Relaxed crystal structures

LaCu2Al4Si (Pmm2), relaxed in r2SCAN+rVV10:
{"group": "Pmm2", "cell": {"a": 4.205, "b": 4.221, "c": 7.927}, "sites": [["La", "1a", 0, 0, 0], ["Cu", "1a", 0, 0, 0.4814], ["Cu", "1d", 0.5, 0.5, 0.1598], ["Al", "1b", 0, 0.5, 0.3184], ["Al", "1b", 0, 0.5, 0.6577], ["Al", "1c", 0.5, 0, 0.6501], ["Al", "1d", 0.5, 0.5, 0.8566], ["Si", "1c", 0.5, 0, 0.3123]]}

Cu2HgSiTe4 (I-42m), relaxed in PBEsol:
{"group": "I-42m", "cell": {"a": 6.096, "c": 11.754}, "sites": [["Cu", "4d", 0, 0.5, 0.25], ["Hg", "2a", 0, 0, 0], ["Si", "2b", 0, 0, 0.5], ["Te", "8i", 0.2307, 0.2307, 0.3636]]}

Ti4VSiSb2 (I4/mcm), relaxed in r2SCAN+rVV10:
{"group": "I4/mcm", "cell": {"a": 10.305, "c": 5.048}, "sites": [["Ti", "16k", 0.0744, 0.2107, 0], ["V", "4b", 0, 0.5, 0.25], ["Si", "4a", 0, 0, 0.25], ["Sb", "8h", 0.1616, 0.6616, 0]]}

Ti4VSi3 (I4/mcm), relaxed in r2SCAN+rVV10:
{"group": "I4/mcm", "cell": {"a": 9.775, "c": 4.879}, "sites": [["Ti", "16k", 0.0807, 0.2203, 0], ["V", "4b", 0, 0.5, 0.25], ["Si", "4a", 0, 0, 0.25], ["Si", "8h", 0.1562, 0.6562, 0]]}

Ti4VSn2Si (I4/mcm), relaxed in r2SCAN+rVV10:
{"group": "I4/mcm", "cell": {"a": 10.387, "c": 5.02}, "sites": [["Ti", "16k", 0.0738, 0.2098, 0], ["V", "4b", 0, 0.5, 0.25], ["Si", "4a", 0, 0, 0.25], ["Sn", "8h", 0.1624, 0.6624, 0]]}
